Relaxed structures: amorphous Si39Bi33Pb28 oxide

A learned potential made each cell by melting and quenching, and DFT then relaxed it at 0 K.

A cell of the glass, with its volume free (Bi12O59Pb11Si15), relaxed in r2SCAN+rVV10:
97
Lattice="11.6438 0 0 0 11.6438 0 0 0 11.6438" pbc="T T T"
Si 10.483 7.431 0.23
O 9.703 11.449 0.154
Si 11.571 2.528 0.28
O 4.485 8.918 0.31
O 7.718 9.704 0.302
O 6.615 6.763 0.542
O 0.427 7.284 0.45
O 2.158 10.208 0.477
Pb 8.716 4.243 0.722
O 10.173 8.967 0.786
O 1.006 1.441 0.85
O 3.197 4.732 1.02
Si 3.677 10.134 1.018
Si 9.086 10.193 0.998
O 4.384 11.603 1.038
O 9.623 6.355 1.061
O 10.584 3.128 1.399
O 4.681 2.48 1.649
Bi 6.477 8.536 1.729
Pb 1.304 5.481 1.955
Pb 0.764 9.136 2.044
Si 4.596 1.003 2.296
O 8.938 10.653 2.536
Pb 8.153 1.259 2.639
Pb 4.78 4.713 2.641
O 2.323 7.467 2.594
O 3.676 9.691 2.617
O 5.935 0.571 3.122
O 7.958 7.911 3.168
O 3.298 0.977 3.307
O 8.481 4.954 3.282
O 4.916 7.364 3.332
Pb 1.114 1.789 3.448
Si 3.531 8.207 3.353
Bi 9.654 6.764 3.457
O 6.897 2.974 3.877
O 0.988 11.063 3.921
O 2.819 4.719 3.956
Si 7.801 4.166 4.525
O 10.9 8.982 4.657
O 3.226 8.762 4.858
Pb 8.535 9.977 4.899
O 8.088 0.751 4.974
Si 0.018 10.357 5.112
Bi 2.916 11.22 5.104
Bi 6.119 1.352 5.314
Si 2.509 5.413 5.397
O 1.328 6.589 5.392
O 6.683 4.999 5.452
O 9.021 6.847 5.509
Pb 5.887 7.223 5.494
O 10.496 11.391 5.506
O 5.697 10.71 5.577
O 1.858 1.392 5.729
O 8.833 3.635 5.665
O 3.791 6.3 5.989
O 1.184 9.985 6.22
O 1.981 4.364 6.513
Pb 9.558 1.512 6.722
Bi 2.398 8.026 6.65
Bi 10.476 7.563 6.76
Si 5.431 10.363 7.133
O 7.139 2.173 7.394
Bi 2.559 2.549 7.403
Bi 7.416 4.314 7.425
O 4.766 8.903 7.422
O 9.143 9.085 7.368
O 4.213 11.497 7.534
O 5.261 4.337 7.95
O 6.789 10.695 7.959
O 9.661 5.999 8.072
O 0.685 2.757 8.383
O 2.406 9.985 8.977
Si 3.475 11.206 9.009
O 9.152 0.164 9.224
Bi 8.242 9.716 9.172
Bi 0.668 4.595 9.337
Si 4.67 4.498 9.436
O 3.039 4.359 9.53
O 2.76 0.892 9.575
Pb 6.351 1.356 9.555
Si 9.421 5.979 9.651
O 6.418 8.111 9.807
Bi 4.217 8.532 9.781
O 4.717 10.617 9.895
O 7.816 5.841 9.994
O 5.166 5.912 10.117
O 10.148 4.692 10.293
O 9.983 7.397 10.296
O 5.196 3.299 10.431
Pb 0.932 11.372 10.54
Si 9.366 0.937 10.643
Si 6.536 6.681 10.578
O 10.737 1.836 10.671
O 8.077 1.835 11.002
O 0.898 3.704 11.263
Bi 3.241 2.893 11.55

A cell of the glass, with its volume free (Bi14O62Pb11Si15), relaxed in r2SCAN+rVV10:
102
Lattice="11.9458 0 0 0 11.9458 0 0 0 11.9458" pbc="T T T"
O 8.511 9.504 0.119
Si 0.532 10.553 0.447
O 5.271 4.663 0.5
O 3.448 6.715 0.535
O 10.975 7.545 0.453
Bi 7.422 5.087 0.725
O 5.963 9.577 0.751
Pb 7.987 0.01 0.876
Si 10.698 6.015 0.915
O 5.768 0.667 1.131
O 7.945 3.018 1.117
O 11.003 10.438 1.104
Bi 4.452 10.974 1.258
O 0.165 5.42 1.514
O 2.646 1.2 1.563
Bi 9.738 8.799 1.698
O 1.573 10.755 1.711
Pb 1.719 7.051 1.942
Pb 4.892 2.555 2.002
Bi 0.604 3.229 1.993
O 9.576 6.17 2.133
O 10.45 3.425 2.249
Si 8.99 2.752 2.352
Si 1.739 0.236 2.545
O 9.142 1.158 2.486
O 0.301 0.975 2.722
O 8.091 10.696 2.793
O 2.46 5.464 3.423
O 7.311 8.376 3.632
O 5.484 10.458 3.611
O 8.316 3.408 3.697
Pb 10.452 11.841 3.733
Si 7.025 9.972 3.792
O 2.499 11.855 3.932
O 5.857 2.334 4.05
Bi 10.539 5.416 4.036
O 11.684 7.311 4.014
Pb 3.526 9.246 3.97
O 4.431 7.075 4.352
Bi 6.666 6.486 4.454
Si 3.124 6.151 4.741
Si 7.185 2.872 4.784
O 0.54 3.348 4.839
O 0.783 9.532 4.847
Pb 2.858 3.073 4.953
O 8.98 6.396 5.149
Si 0.6 7.97 5.259
O 2.077 7.281 5.356
O 7.331 10.416 5.394
O 10.644 1.433 5.492
Pb 9.664 8.56 5.476
O 7.735 1.526 5.604
O 6.961 4.126 5.772
Si 11.361 2.849 5.88
O 3.469 5.042 5.869
Pb 1.492 11.361 5.874
O 10.199 4.001 5.975
Bi 5.991 0.027 6.058
O 3.353 10.01 6.103
O 6.492 7.268 6.321
O 11.626 7.786 6.581
O 2.606 2.006 6.913
Bi 8.59 4.842 7.207
Bi 9.048 1.089 7.331
O 0.027 2.606 7.402
O 9.191 8.345 7.64
Si 3.712 9.746 7.672
O 7.182 0.114 7.807
Bi 7.037 8.779 7.775
O 4.847 10.894 7.946
Si 1.492 2.237 8.035
O 4.426 8.321 8.05
Bi 4.587 6.152 8.149
O 8.737 2.92 8.214
O 10.389 5.408 8.548
O 2.397 9.896 8.62
O 2.523 6.034 8.828
O 6.873 6.911 8.813
Bi 10.77 7.453 8.886
O 1.33 0.956 9.047
O 1.832 3.421 9.113
Pb 0.442 10.77 9.326
Si 1.963 4.905 9.822
Pb 5.728 11.786 9.833
O 6.684 9.716 10.125
Bi 10.836 3.977 10.157
Si 7.654 6.66 10.206
O 9.102 7.337 10.176
O 0.496 5.346 10.35
O 4.824 6.221 10.286
O 7.594 5.074 10.567
Pb 3.221 8.746 10.677
O 2.979 4.52 11.072
O 3.842 11.027 11.129
Bi 2.059 1.52 11.184
O 1.025 9.426 11.329
O 0.596 11.907 11.438
O 6.949 7.428 11.512
Si 4.17 5.558 11.607
Si 7.012 9.07 11.586
O 0.454 2.756 11.843
O 9.997 5.016 11.798

A cell of the glass, with its volume free (Bi12O59Pb11Si15), relaxed in r2SCAN+rVV10:
97
Lattice="11.6554 0 0 0 11.6554 0 0 0 11.6554" pbc="T T T"
O 3.15 10.513 0.046
O 7.668 9.894 0.194
Si 8.967 6.071 0.281
Pb 8.466 2.447 0.367
O 11.593 2.446 0.599
Pb 11.402 11.457 0.672
Bi 3.629 0.773 0.857
O 8.001 5.099 1.139
O 6.363 1.88 1.161
O 9.738 7.146 1.166
O 2.348 8.263 1.348
Si 8.226 10.021 1.739
O 1.901 0.562 1.942
Pb 5.178 8.704 1.927
O 9.826 9.892 1.882
Bi 11.061 4.113 2.098
O 5.113 11.441 2.173
O 7.805 11.525 2.224
Si 6.427 0.75 2.318
Pb 4.473 4.494 2.353
O 7.451 8.93 2.694
O 5.468 6.584 2.876
Si 2.158 8.32 2.981
O 1.279 3.761 3.054
Bi 10.405 8.117 3.143
Pb 7.62 5.954 3.216
O 0.733 9 3.309
O 6.477 3.988 3.39
O 10.198 2.712 3.488
O 11.188 5.872 3.483
O 2.32 6.771 3.571
O 3.521 9.012 3.56
O 3.823 2.456 3.687
O 6.593 1.358 3.834
Pb 1.658 1.656 3.849
Si 6.752 2.827 4.486
O 3.9 4.839 4.611
Bi 1.096 5.285 4.753
Bi 4.25 7.04 4.901
O 9.547 9.427 4.963
Si 9.814 2.791 5.076
Si 4.064 3.267 5.092
O 8.176 3.038 5.208
Bi 7.507 9.612 5.154
O 5.586 2.969 5.649
O 7.051 7.543 5.731
Bi 11.343 11.034 5.668
O 10.115 1.388 5.824
O 10.55 4.066 5.812
O 0.003 7.053 5.913
O 2.92 2.86 6.126
O 2.534 7.201 6.365
O 1.104 9.504 6.459
Bi 9.723 6.054 6.614
Si 1.09 7.921 6.744
O 5.054 6.255 6.938
O 7.542 5.259 6.963
Si 6.622 6.611 7.024
O 0.763 0.626 7.201
O 7.78 9.937 7.255
O 10.308 10.695 7.545
Pb 5.535 11.465 7.754
O 9.801 8.11 7.891
Si 9.171 9.595 8
Bi 2.549 2.35 8.181
Pb 6.953 3.372 8.171
O 3.426 0.445 8.319
Pb 10.485 1.292 8.271
O 1.115 7.656 8.368
O 4.619 9.531 8.377
Bi 3.377 7.113 8.531
O 6.955 7.302 8.467
O 10.374 5.459 8.568
Pb 1.667 10.721 8.654
O 4.572 2.898 8.887
O 2.846 5.17 9.204
O 8.988 9.87 9.609
O 8.899 3.415 9.676
Si 10.211 4.351 9.749
O 6.285 4.978 9.687
O 11.6 3.471 9.793
O 6.654 11.22 9.817
Si 6.735 6.532 9.899
Pb 10.982 7.681 9.876
O 0.573 0.94 10.176
Bi 5.041 9.416 10.417
Bi 4.155 4.194 10.462
O 2.991 8.357 10.497
Si 8.06 10.854 10.547
O 5.48 7.248 10.625
O 8.142 6.736 10.687
Si 0.729 2.435 10.845
O 2.322 2.791 10.919
O 8.976 0.441 11.006
O 10.167 5.191 11.168
O 0.651 9.518 11.308
Si 2.176 9.164 11.645

A cell of the glass, with its volume free (Bi12O58Pb10Si15), relaxed in r2SCAN+rVV10:
95
Lattice="11.6303 0 0 0 11.6303 0 0 0 11.6303" pbc="T T T"
O 2.703 6.838 0.192
O 11.285 2.135 0.395
O 8.683 6.526 0.412
O 4.262 9.19 0.586
O 7.26 9.28 0.769
Si 9.124 5.055 0.88
O 9.165 11.543 0.903
Si 6.699 3.232 1.233
Pb 5.904 10.967 1.307
Pb 1.482 4.079 1.502
O 7.8 4.408 1.62
O 7.305 1.852 1.848
Pb 9.2 9.225 1.761
O 5.313 3.562 2.043
O 10.269 5.021 2.03
O 5.481 6.86 2.061
Bi 3.358 7.511 2.128
Pb 10.039 1.543 2.204
O 2.846 2.448 2.278
O 1.288 8.963 2.764
O 2.527 5.649 2.859
Si 4.232 2.775 3.029
Pb 2.339 10.997 3.046
O 0.085 0.066 3.24
Bi 6.965 6.061 3.398
O 11.18 7.006 3.444
O 8.006 8.009 3.446
O 4.94 1.347 3.485
Si 10.664 5.454 3.569
O 9.246 10.934 3.831
Si 0.45 8.251 3.939
O 0.217 4.433 4.002
Bi 6.955 1.354 4.112
O 4.03 3.68 4.364
O 4.062 9.309 4.388
Si 10.811 10.998 4.396
O 9.35 5.398 4.514
O 6.552 10.46 4.503
O 11.048 9.362 4.59
O 7.084 3.476 4.703
Pb 2.198 5.138 4.914
O 1.444 7.711 5.122
Bi 8.379 9.283 5.088
O 5.853 6.142 5.339
Si 5.291 9.825 5.279
O 1.936 10.827 5.38
O 10.879 0.125 5.817
Pb 9.042 3.726 5.964
Bi 1.406 1.142 6.173
O 6.044 1.554 6.248
Bi 5.455 3.783 6.206
O 5.885 8.615 6.264
Bi 2.622 9.032 6.313
O 4.716 10.878 6.399
Si 6.234 7.034 6.643
O 3.484 1.638 6.741
O 7.88 7.109 6.83
Si 4.813 0.776 7.004
O 7.404 4.217 7.376
O 9.318 9.206 7.399
O 1.055 9.387 7.782
O 5.515 6.403 7.93
Si 8.7 7.862 8.062
O 1.142 0.955 8.227
Pb 10.707 10.899 8.206
O 5.181 0.586 8.571
O 5.048 3.598 8.817
O 9.803 6.893 8.763
Bi 1.578 3.453 8.878
Bi 6.935 10.405 8.997
Bi 6.608 4.942 9.205
O 7.625 8.289 9.217
Si 1.329 8.871 9.301
O 1.626 7.278 9.379
O 11.23 3.01 9.491
O 5.262 9.51 9.917
O 2.628 9.625 9.932
O 8.967 10.678 9.993
O 0.021 9.363 10.1
Bi 4.88 1.961 10.277
O 2.631 2.303 10.254
O 9.177 1.655 10.501
O 1.78 4.844 10.452
Pb 1.491 0.457 10.636
Bi 10.098 7.819 10.69
Si 10.366 2.742 10.818
Si 1.548 6.407 10.787
Si 3.972 9.945 10.798
O 6.925 0.188 10.887
Si 8.584 0.229 11.047
O 3.799 11.512 11.194
O 6.485 3.348 11.276
O 9.594 4.107 11.29
O 0.042 6.606 11.384
Pb 6.183 7.551 11.554

A cell of the glass, with its volume free (Bi14O62Pb11Si15), relaxed in r2SCAN+rVV10:
102
Lattice="11.8339 0 0 0 11.8339 0 0 0 11.8339" pbc="T T T"
Bi 5.999 7.758 0.129
Bi 8.455 1.093 0.301
Si 6.412 3.72 0.376
O 3.037 11.415 0.439
O 6.675 2.162 0.892
O 4.818 3.783 0.925
O 9.903 7.728 0.865
O 1.818 9.139 1.004
O 4.454 9.094 0.959
O 7.343 4.811 1.066
Si 3.946 5.183 1.129
Bi 4.14 1.421 1.188
O 2.373 4.714 1.238
Si 3.175 10.022 1.269
O 9.203 2.653 1.639
O 0.006 3.465 1.578
Pb 9.89 4.833 1.611
O 10.909 10.324 1.651
O 2.253 2.13 1.972
Bi 9.001 9.519 1.998
Si 1.521 3.596 2.075
O 4.467 5.75 2.536
O 8.651 0.055 2.749
Pb 10.838 1.511 2.823
O 3.28 10.423 2.85
Bi 0.169 8.961 2.852
Bi 7.61 3.171 3.427
Pb 3.475 7.487 3.372
Bi 5.579 10.365 3.36
O 5.639 8.293 3.468
O 1.524 4.062 3.671
O 9.972 8.752 3.734
Si 8.168 0.093 4.312
O 9.55 3.02 4.266
Bi 2.194 0.284 4.44
O 4.124 1.34 4.416
O 0.507 10.35 4.393
O 7.084 1.319 4.522
Pb 4.292 3.872 4.743
O 7.467 10.507 4.65
O 0.562 1.927 4.938
Pb 6.75 7.085 5.038
Si 1.134 3.437 5.147
O 7.08 4.548 5.17
O 9.463 0.405 5.278
O 4.444 6.316 5.343
O 1.858 6.504 5.349
O 4.622 10.381 5.275
Pb 11.552 6.49 5.69
Pb 10.475 10.11 5.705
O 11.814 4.26 6.002
O 2.442 3.529 6.098
Pb 5.303 0.846 6.212
Si 3.157 6.753 6.295
Bi 9.99 2.355 6.37
O 3.303 8.385 6.421
Si 4.622 9.321 6.514
O 2.541 0.291 6.577
O 5.454 3.254 6.745
Si 6.833 4.136 6.743
O 5.972 8.452 6.688
O 8.151 3.291 7.29
O 3.09 5.995 7.707
O 0.313 11.137 7.718
O 6.687 5.42 7.753
O 4.474 10.233 7.833
Si 1.649 0.232 7.906
O 0.235 6.688 7.918
O 10.336 8.78 7.936
Pb 1.368 4.354 8.118
O 9.495 6.273 8.216
O 9.777 0.925 8.298
Si 10.697 7.31 8.522
Bi 7.409 8.059 8.567
O 1.3 1.599 8.717
O 10.577 3.383 8.892
O 2.665 11.447 9.137
O 7.371 10.117 9.171
Bi 10.617 10.764 9.213
Pb 4.773 5.554 9.298
Si 3.783 10.232 9.282
Bi 8.689 4.564 9.401
Si 10.144 1.938 9.54
Pb 5.379 1.891 9.579
O 5.669 7.634 9.796
O 3.065 8.892 9.759
O 10.804 7.616 10.166
O 4.941 10.718 10.278
O 11.009 0.982 10.542
O 8.863 2.415 10.466
O 0.558 10.401 10.515
Si 6.573 10.688 10.465
O 6.862 0.453 10.633
O 6.336 3.744 10.582
O 8.186 7.376 10.626
Bi 1.516 0.746 10.846
Bi 1.324 8.464 10.845
O 3.626 1.886 11.033
Si 9.648 7.073 11.249
O 9.885 5.441 11.254
O 4.194 6.199 11.736
O 6.954 9.848 11.796

A cell of the glass, with its volume free (Bi12O59Pb11Si15), relaxed in r2SCAN+rVV10:
97
Lattice="11.6414 0 0 0 11.6414 0 0 0 11.6414" pbc="T T T"
O 11.634 7.329 0.039
O 3.621 3.237 0.146
Pb 6.288 3.441 0.133
O 6.526 7.685 0.415
Bi 3.636 0.439 1.016
O 2.444 7.814 1.003
O 4.476 9.748 1.198
O 2.041 10.398 1.209
Si 0.988 7.083 1.285
Pb 6.968 9.991 1.255
Pb 9.859 2.057 1.525
O 6.813 5.253 1.511
O 1.156 5.52 1.64
Si 6.307 6.796 1.747
Si 3.047 9.166 1.695
O 5.847 0.435 1.759
O 1.694 1.571 1.829
Pb 2.479 3.71 2.271
O 4.831 6.831 2.382
O 6.416 2.829 2.536
O 9.293 3.964 2.585
O 0.357 7.913 2.565
O 8.245 0.844 2.721
O 10.553 10.245 2.775
Si 6.66 1.248 2.909
O 7.381 7.233 2.965
Bi 1.22 11.572 3.171
O 3.504 0.19 3.258
O 3.061 9.023 3.32
Si 10.994 8.85 3.429
Bi 7.503 4.458 3.506
O 10.992 1.331 3.551
Pb 11.005 5.425 3.762
O 9.701 7.95 3.833
O 0.747 3.596 4.031
O 7.661 9.682 3.978
Pb 3.503 6.942 4.118
Si 8.082 8.138 4.135
Bi 5.016 10.167 4.072
O 6.119 0.871 4.415
Pb 9.234 11.397 4.414
Si 0.161 2.233 4.667
O 0.202 9.186 4.812
O 8.151 2.668 5.035
O 1.362 1.215 5.129
Pb 3.717 1.661 5.106
O 4.944 8.194 5.172
O 9.524 4.849 5.558
O 7.831 7.515 5.608
O 3.986 11.023 5.836
O 10.736 2.507 5.856
O 0.1 6.68 5.852
Si 9.336 3.315 5.988
Si 0.141 8.272 6.167
O 5.467 3.317 6.644
O 6.354 10.098 6.613
Bi 6.896 1.821 6.679
Bi 6.22 7.926 6.961
O 10.404 8.575 6.973
O 2.385 4.039 7.109
O 1.422 8.583 7.137
Si 4.866 10.553 7.146
O 8.724 3.021 7.474
Bi 10.228 6.177 7.509
O 10.729 0.013 7.631
Bi 4.176 5.033 7.571
Bi 9.108 10.136 7.946
Bi 1.166 11.594 7.936
O 4.928 0.318 7.985
O 0.907 2.034 8.019
O 4.343 9.312 7.995
O 11.423 4.331 8.142
Si 1.231 3.601 8.173
O 3.022 6.809 8.505
Si 1.671 7.691 8.532
O 7.724 8.346 8.702
O 0.32 6.834 8.835
O 8.21 0.578 8.937
Pb 10.178 1.894 9.024
Si 4.567 0.646 9.545
O 3.473 1.839 9.532
O 4.475 4.299 9.522
O 1.864 3.852 9.707
O 1.834 8.852 9.713
O 10.099 9.448 9.746
O 9.374 6.11 9.779
O 0.685 11.601 9.969
O 5.933 1.259 10.184
Si 3.34 3.333 10.202
Pb 4.227 8.731 10.203
O 3.994 11.035 10.346
Si 7.467 0.608 10.397
Pb 11.314 5.326 10.613
Bi 8.616 7.916 10.555
Bi 0.278 9.788 10.95
O 7.323 10.709 10.853
O 8.135 1.715 11.386
